Relaxed surfaces of OS4Cd5 (I-4)

Miller indices refer to the conventional cell with roughly a = 9.0 Å, c = 5.7 Å. A slab's termination, or an adsorbate's site, needn't be the most stable one. Unless it was free, the lattice is the bulk crystal's, which may come from another functional.

A (120) slab (30 Cd, 6 O and 24 S atoms), relaxed in r2SCAN+rVV10:
60
Lattice="5.6839 0 0 0 20.0911 0 0 0 24.7889" pbc="T T F"
S 2.773 2.038 7.133
S 2.813 6.114 7.068
S 2.86 17.905 7.121
S 2.812 14.129 7.16
Cd 4.028 4.069 7.709
Cd 3.929 20.041 7.66
O 2.962 10.061 7.783
Cd 3.741 11.986 7.822
Cd 3.843 8.174 7.888
Cd 4.202 16.008 7.966
Cd 1.501 6.012 9.216
Cd 1.385 14.278 9.246
Cd 1.382 17.868 9.166
S 0.086 20.047 9.339
Cd 1.67 1.952 9.396
Cd 1.532 10.084 9.388
S 0.062 12.123 9.358
O 0.099 16.073 9.42
S 0.074 3.937 9.479
S 0.062 8.056 9.508
S 2.936 18.046 11.209
Cd 4.157 0.182 11.31
O 2.895 2.001 11.274
S 2.961 14.159 11.284
Cd 4.604 16.113 11.312
S 2.881 6.025 11.378
Cd 4.133 3.825 11.462
S 2.921 9.993 11.539
Cd 4.376 12.065 11.494
Cd 4.467 7.99 11.715
Cd 1.625 2.055 13.073
S 0.079 0.053 13.25
Cd 1.292 6.221 13.327
Cd 1.534 18.071 13.295
S 0.039 4.021 13.411
O 0.054 8.045 13.515
Cd 1.315 9.864 13.479
Cd 1.762 14.024 13.477
S 0.119 15.978 13.505
S 0.094 12.091 13.58
S 2.904 1.99 15.281
S 2.916 6.109 15.31
Cd 4.512 8.093 15.393
O 2.941 14.064 15.369
S 2.904 18.014 15.431
Cd 4.374 20.052 15.401
S 2.928 10.089 15.45
Cd 4.227 15.859 15.543
Cd 4.343 4.034 15.573
Cd 4.224 12.269 15.623
Cd 1.36 14.129 16.823
Cd 1.001 1.872 16.901
Cd 0.9 18.151 16.967
O 0.12 20.076 17.006
Cd 1.186 5.977 17.08
Cd 1.087 10.096 17.129
S 5.654 16.008 17.629
S 5.655 3.932 17.721
S 5.615 8.007 17.656
S 0.018 12.232 17.668

A (312) slab (30 Cd, 6 O and 24 S atoms), relaxed in r2SCAN+rVV10 with the first 20 atoms held:
60
Lattice="6.96 0 0 2.3183 16.4055 0 0 0 24.8631" pbc="T T F"
Cd 2.229 3.975 11.209
Cd 4.64 0.82 11.414
S 4.672 3.341 11.383
S 2.288 6.501 11.445
S 6.899 9.852 11.37
Cd 4.595 10.915 11.437
O 4.639 13.124 11.414
Cd 2.558 13.862 11.364
S 2.38 16.394 11.457
Cd 6.857 7.337 11.645
Cd 5.707 13.819 13.218
S 1.099 3.29 13.379
Cd 5.756 4.353 13.446
O 5.8 6.562 13.423
Cd 3.718 7.3 13.373
Cd 8.119 10.663 13.423
S 8.151 13.185 13.392
S 3.54 9.833 13.466
S 5.766 16.345 13.454
Cd 1.057 0.776 13.654
S 0.162 0.214 7.146
S 4.624 3.33 7.215
S 2.293 6.549 7.171
S 4.842 13.198 7.246
O 6.909 9.771 7.648
Cd 4.87 0.951 7.742
Cd 5.12 10.831 7.741
Cd 2.677 14.256 7.745
Cd 2.438 4.207 7.946
Cd 7.22 7.718 7.851
Cd 5.975 3.978 9.25
Cd 8.109 10.61 9.218
Cd 3.418 7.304 9.299
Cd 1.072 1.072 9.357
O 1.128 3.282 9.41
S 3.513 9.842 9.378
S 8.126 13.13 9.381
S 5.685 16.371 9.428
S 5.8 6.492 9.496
Cd 5.67 13.828 9.565
Cd 6.812 7.269 15.285
S 4.647 3.235 15.418
S 2.286 6.528 15.353
S 4.568 13.149 15.385
O 9.256 16.396 15.426
Cd 4.824 0.695 15.504
S 6.972 9.808 15.506
Cd 2.243 14.184 15.514
Cd 2.248 4.011 15.567
Cd 4.625 10.647 15.64
Cd 1.321 0.852 16.897
Cd 3.671 7.76 17.02
Cd 6.129 14.111 17.04
Cd 1.638 10.923 17.058
Cd 6.033 4.344 17.154
O 3.403 9.822 17.197
S 3.549 0.069 17.606
S 5.832 6.739 17.573
S 1.16 3.185 17.681
S 8.327 13.262 17.708

A (100) slab (15 Cd, 3 O and 12 S atoms), relaxed in r2SCAN+rVV10:
30
Lattice="5.6839 0 0 0 8.985 0 0 0 29.0574" pbc="T T F"
S 3.055 1.098 7.993
Cd 1.42 8.436 8.307
S 5.515 6.854 8.954
Cd 1.966 2.644 9.6
Cd 4.298 8.862 9.961
O 2.741 4.424 10.305
Cd 1.469 6.047 10.795
S 5.627 1.833 10.88
Cd 4.144 3.771 11.773
S 2.725 8.079 11.775
S 5.663 5.477 12.762
Cd 1.147 0.799 12.886
S 2.816 2.558 13.61
Cd 4.309 7.402 13.659
O 5.599 0 14.529
Cd 1.486 4.493 14.529
Cd 4.309 1.583 15.399
S 2.816 6.427 15.447
Cd 1.147 8.186 16.172
S 5.663 3.508 16.296
S 2.725 0.906 17.283
Cd 4.144 5.214 17.284
S 5.627 7.152 18.177
Cd 1.469 2.938 18.262
O 2.741 4.561 18.753
Cd 4.298 0.123 19.096
Cd 1.966 6.341 19.458
S 5.515 2.131 20.104
Cd 1.42 0.549 20.751
S 3.055 7.887 21.064

A (130) slab (40 Cd, 8 O and 32 S atoms), relaxed in r2SCAN+rVV10 with the first 30 atoms held:
80
Lattice="11.3678 0 0 2.8419 14.2066 0 0 0 25.7452" pbc="T T F"
Cd 7.285 13.974 10.816
Cd 12.969 13.974 10.816
S 2.842 1.703 11.201
S 8.526 1.703 11.201
Cd 4.083 3.87 11.612
Cd 9.767 3.87 11.612
O 2.842 5.683 11.844
O 8.526 5.683 11.844
Cd 4.083 7.495 12.076
Cd 9.767 7.495 12.076
S 2.842 9.662 12.488
S 8.526 9.662 12.488
Cd 4.443 11.598 12.873
Cd 10.127 11.598 12.873
S 2.841 13.563 12.982
S 8.525 13.563 12.982
Cd 1.421 1.421 13.265
Cd 7.105 1.421 13.265
S 5.683 3.485 13.547
S 11.367 3.485 13.547
Cd 1.601 5.45 13.657
Cd 7.285 5.45 13.657
S 5.684 7.386 14.042
S 11.368 7.386 14.042
Cd 6.925 9.552 14.453
Cd 12.609 9.552 14.453
O 5.684 11.365 14.685
O 11.368 11.365 14.685
Cd 6.925 13.178 14.918
Cd 12.609 13.178 14.918
S 2.585 1.919 6.885
S 8.441 2.119 7.036
S 2.67 6.147 7.718
S 8.317 6.247 7.734
Cd 10.246 0.881 7.828
Cd 3.693 3.881 7.754
Cd 9.566 4.187 7.945
S 2.708 10.22 8.118
S 8.422 10.26 8.142
Cd 3.945 8.084 8.456
Cd 9.655 8.161 8.49
Cd 1.61 1.71 9.064
Cd 6.906 1.757 9.144
Cd 3.894 12.106 9.063
Cd 9.503 12.218 9.091
O 2.99 14.099 9.09
O 8.712 14.127 9.257
S 5.584 3.897 9.515
S 11.364 3.77 9.607
Cd 1.601 5.751 9.961
Cd 7.223 5.796 9.988
S 11.426 7.8 10.18
S 5.719 7.865 10.183
Cd 7.189 9.932 10.324
Cd 12.849 9.895 10.323
S 5.721 11.975 10.706
S 11.441 11.953 10.689
S 2.759 1.079 15.367
S 8.451 1.085 15.36
Cd 4.206 3.127 15.617
Cd 9.763 3.218 15.579
S 2.815 5.195 15.839
S 8.381 5.281 15.985
Cd 4.41 7.337 16.076
Cd 9.742 11.268 16.133
Cd 4.128 11.289 16.169
Cd 10.028 7.32 16.26
S 2.754 9.223 16.486
S 8.428 9.226 16.489
Cd 0.667 0.948 16.79
Cd 6.407 1.058 16.872
O 11.215 2.813 17.135
S 2.588 12.94 17.095
S 8.309 13.036 17.077
O 5.64 2.957 17.211
Cd 12.126 4.64 17.285
Cd 6.258 4.945 17.436
Cd 2.506 7.173 18.257
S 11.478 6.737 18.363
S 4.997 6.836 18.477

A (130) slab (40 Cd, 8 O and 32 S atoms), relaxed in r2SCAN+rVV10:
80
Lattice="5.6839 0 0 0 28.4131 0 0 0 25.7452" pbc="T T F"
S 5.638 0.595 7.288
S 3.021 14.474 7.3
S 5.639 4.702 7.67
S 2.632 18.735 7.721
Cd 3.856 16.583 8.013
Cd 1.699 27.619 7.977
Cd 1.181 2.671 8.087
Cd 1.063 6.639 8.744
S 5.542 12.582 8.735
O 0.169 8.491 8.844
Cd 3.716 20.551 8.846
O 2.801 22.48 9.027
Cd 0.895 10.456 9.063
Cd 1.589 14.35 9.277
S 3.224 26.5 9.358
Cd 4.009 24.004 9.566
Cd 4.66 0.212 9.668
S 2.951 2.107 9.751
Cd 4.391 4.246 9.826
S 5.658 16.324 9.779
Cd 1.35 18.39 9.874
S 2.986 6.249 10.296
Cd 4.393 8.374 10.399
S 5.589 20.421 10.478
S 2.917 10.349 10.61
Cd 4.153 12.646 10.769
Cd 1.532 22.258 10.787
S 0.197 24.463 11.019
O 2.793 14.267 11.276
Cd 1.459 26.621 11.362
O 0.189 0.01 11.465
Cd 4.028 16.054 11.703
Cd 1.433 1.805 11.832
S 0.14 3.966 11.942
S 2.735 18.211 12.026
Cd 1.737 5.916 12.473
S 0.169 7.887 12.501
Cd 1.533 10.056 12.654
Cd 4.372 20.017 12.728
S 0.001 12.031 12.833
S 2.843 22.065 12.912
Cd 1.53 14.079 13.017
Cd 4.375 24.04 13.091
S 3.011 26.208 13.244
Cd 4.579 28.18 13.272
S 5.577 15.885 13.719
S 2.982 1.717 13.803
Cd 4.275 3.878 13.913
Cd 1.186 18.042 14.042
O 3.031 5.673 14.28
Cd 4.3 7.475 14.383
O 5.635 19.829 14.469
S 3.039 9.632 14.726
Cd 4.374 11.837 14.959
Cd 1.311 21.45 14.976
S 0.075 23.747 15.135
S 2.747 13.674 15.268
Cd 1.551 25.722 15.346
S 0.144 27.847 15.449
Cd 1.549 1.436 15.919
Cd 4.192 15.706 15.871
S 0.109 3.576 15.995
S 2.816 17.771 15.966
Cd 1.818 5.471 16.078
Cd 1.167 10.092 16.179
S 0.382 7.596 16.388
Cd 4.431 19.745 16.468
O 5.643 11.616 16.719
Cd 3.737 23.64 16.682
Cd 0.875 13.545 16.899
O 3.011 25.605 16.901
S 2.7 21.514 17.01
Cd 3.904 27.456 17.001
Cd 4.023 3.012 17.658
Cd 1.014 17.512 17.732
Cd 4.541 6.477 17.768
S 5.474 15.361 18.024
S 2.797 0.981 18.076
S 0.179 19.622 18.446
S 2.796 5.088 18.457

A (110) slab (20 Cd, 4 O and 16 S atoms), relaxed in r2SCAN+rVV10 with the first 14 atoms held:
40
Lattice="6.96 0 0 2.3183 10.3769 0 0 0 27.0867" pbc="T T F"
Cd 3.571 3.351 11.64
Cd 8.21 8.54 11.64
S 1.128 3.617 12.241
S 5.767 8.806 12.241
Cd 7.004 1.379 12.762
Cd 4.683 6.567 12.762
S 4.7 2.103 13.543
S 2.379 7.291 13.543
Cd 3.48 0 14.214
Cd 1.159 5.188 14.214
S 1.099 0.492 14.884
S 5.738 5.681 14.884
Cd 4.743 3.481 15.665
Cd 2.422 8.669 15.665
S 8.959 10.148 7.505
Cd 1.236 1.754 8.214
Cd 7.444 8.402 8.336
S 6.347 3.358 8.386
S 4.976 8.298 8.35
Cd 5.553 1.068 9.365
Cd 4.005 6.419 9.543
S 3.153 1.591 9.778
S 1.509 6.677 9.845
Cd 6.856 4.727 10.363
Cd 4.245 9.762 10.352
O 6.861 0.044 11.027
O 4.751 5.14 11.099
S 2.397 4.51 16.316
S 6.972 9.36 16.25
Cd 1.507 2.144 16.638
Cd 5.417 7.342 16.852
O 6.245 2.676 17.075
O 3.484 8.16 17.497
Cd 7.102 4.485 17.794
Cd 5.212 0.93 18.027
Cd 8.517 7.854 18.646
S 2.894 1.661 18.675
Cd 3.966 9.981 18.655
S 6.544 6.458 18.996
S 8.736 10.022 19.813

A (120) slab (45 Cd, 9 O and 36 S atoms), relaxed in r2SCAN+rVV10 with the first 30 atoms held:
90
Lattice="5.6839 0 0 0 20.0911 0 0 0 30.8163" pbc="T T F"
Cd 1.601 2.035 13.217
S 0.001 4.006 13.325
S -0.001 0.074 13.387
Cd 1.241 6.209 13.425
O 0 8.036 13.399
Cd 1.241 9.864 13.373
S -0.001 15.999 13.411
Cd 1.421 18.082 13.399
S 0.001 12.067 13.473
Cd 1.601 14.037 13.581
Cd 4.443 8.063 15.226
S 2.842 10.033 15.334
S 2.841 1.935 15.42
Cd 4.263 4.018 15.408
S 2.841 6.102 15.396
Cd 4.083 12.236 15.435
O 2.842 14.064 15.408
Cd 4.083 15.891 15.382
S 2.842 18.094 15.482
Cd 4.443 20.065 15.59
Cd 1.601 14.09 17.236
S 0.001 16.061 17.343
O 0 0 17.417
Cd 1.241 1.827 17.391
S -0.001 7.962 17.43
Cd 1.421 10.046 17.417
S -0.001 12.129 17.405
Cd 1.241 18.264 17.444
S 0.001 4.031 17.491
Cd 1.601 6.001 17.599
S 2.707 6.102 7.052
S 2.699 14.151 7.148
S 2.663 2.022 7.215
S 2.766 17.941 7.178
Cd 3.931 4.069 7.698
O 2.855 10.074 7.695
Cd 3.642 11.994 7.75
Cd 3.735 8.187 7.807
Cd 3.856 20.056 7.768
Cd 4.116 16.013 7.93
Cd 1.429 6.017 9.225
Cd 1.293 17.881 9.229
Cd 1.431 10.105 9.311
S 5.642 12.142 9.288
Cd 1.299 14.29 9.256
S 5.661 8.064 9.404
O 0 16.083 9.399
Cd 1.578 1.957 9.492
S 5.672 3.948 9.456
S 5.676 20.054 9.464
Cd 4.449 16.117 11.245
S 2.808 14.168 11.336
S 2.816 18.071 11.289
Cd 4.068 0.179 11.44
O 2.81 1.998 11.364
Cd 4.039 3.833 11.419
S 2.784 6.029 11.406
S 2.85 9.985 11.438
Cd 4.249 12.094 11.405
Cd 4.405 7.977 11.606
Cd 4.405 0.059 19.21
S 2.784 2.008 19.41
Cd 4.039 4.204 19.398
Cd 4.068 7.857 19.377
Cd 4.249 16.033 19.411
S 2.85 18.143 19.378
O 2.81 6.039 19.452
S 2.816 10.056 19.528
S 2.808 13.959 19.48
Cd 4.449 12.011 19.571
Cd 1.578 6.079 21.324
S 5.672 4.088 21.36
S 5.676 8.073 21.353
O 0 12.045 21.418
S 5.661 20.064 21.412
S 5.642 15.985 21.529
Cd 1.431 18.023 21.505
Cd 1.429 2.019 21.591
Cd 1.293 10.247 21.587
Cd 1.299 13.838 21.56
Cd 4.116 12.115 22.886
Cd 3.856 8.072 23.049
Cd 3.735 19.94 23.009
Cd 3.931 3.967 23.118
Cd 3.642 16.133 23.067
O 2.855 18.054 23.121
S 2.663 6.014 23.601
S 2.766 10.187 23.638
S 2.699 13.977 23.669
S 2.707 1.934 23.765

A (312) slab (45 Cd, 9 O and 36 S atoms), relaxed in r2SCAN+rVV10 with the first 30 atoms held:
90
Lattice="6.96 0 0 2.3183 16.4055 0 0 0 30.8911" pbc="T T F"
Cd 5.707 13.819 13.218
S 1.099 3.29 13.379
Cd 5.756 4.353 13.446
O 5.8 6.562 13.423
Cd 3.718 7.3 13.373
Cd 8.119 10.663 13.423
S 8.151 13.185 13.392
S 3.54 9.833 13.466
S 5.766 16.345 13.454
Cd 1.057 0.776 13.654
Cd 6.868 7.257 15.227
O 0 0 15.432
Cd 4.878 0.738 15.383
Cd 2.32 4.101 15.432
S 2.351 6.623 15.402
S 4.578 13.134 15.389
S 4.701 3.271 15.475
S 6.927 9.783 15.464
Cd 2.275 14.197 15.456
Cd 4.536 10.619 15.664
Cd 1.068 0.695 17.237
S 3.512 0.061 17.411
S 5.739 6.572 17.398
O 3.479 9.844 17.442
Cd 8.357 10.582 17.392
Cd 5.798 13.945 17.442
S 1.127 3.221 17.473
Cd 3.435 7.635 17.465
S 8.179 13.114 17.485
Cd 5.696 4.057 17.673
S 0.211 0.233 7.13
S 4.669 3.346 7.204
S 2.322 6.569 7.156
S 4.883 13.221 7.245
O 6.946 9.799 7.664
Cd 4.929 0.972 7.769
Cd 5.155 10.86 7.758
Cd 2.722 14.281 7.764
Cd 7.263 7.747 7.859
Cd 2.497 4.236 7.957
Cd 6.031 4.008 9.222
Cd 8.146 10.655 9.221
Cd 1.152 1.106 9.316
Cd 3.454 7.327 9.274
O 1.178 3.314 9.414
S 3.543 9.86 9.385
S 8.177 13.167 9.41
S 5.831 6.517 9.494
S 5.752 16.401 9.463
Cd 5.717 13.855 9.559
S 4.695 3.368 11.342
Cd 2.232 3.992 11.254
S 0.11 0.034 11.411
S 2.298 6.528 11.414
S 6.932 9.878 11.37
O 4.674 13.123 11.386
Cd 2.601 13.9 11.418
Cd 4.684 0.858 11.487
Cd 4.62 10.908 11.455
Cd 6.86 7.354 11.66
Cd 4.592 10.592 19.185
Cd 4.632 1.094 19.428
Cd 2.555 3.986 19.403
Cd 6.999 7.387 19.413
S 6.941 0.038 19.457
O 4.656 3.305 19.479
S 2.407 6.528 19.467
S 7.028 9.924 19.457
S 4.649 13.106 19.533
Cd 2.228 13.925 19.627
Cd 5.677 4.015 21.334
S 1.147 3.265 21.407
S 3.455 9.895 21.367
O 8.154 13.152 21.442
S 5.859 16.402 21.439
S 5.843 6.553 21.502
Cd 1.143 0.753 21.645
Cd 3.494 7.396 21.623
Cd 8.104 10.942 21.556
Cd 6.053 13.868 21.57
Cd 2.544 14.005 22.909
Cd 2.552 4.518 23.046
Cd 5.011 10.847 23.026
Cd 7.467 7.677 23.057
Cd 4.925 1.094 23.182
O 2.277 6.579 23.188
S 4.701 3.487 23.621
S 4.757 13.204 23.641
S 7.202 10.006 23.734
S 2.354 16.324 23.74
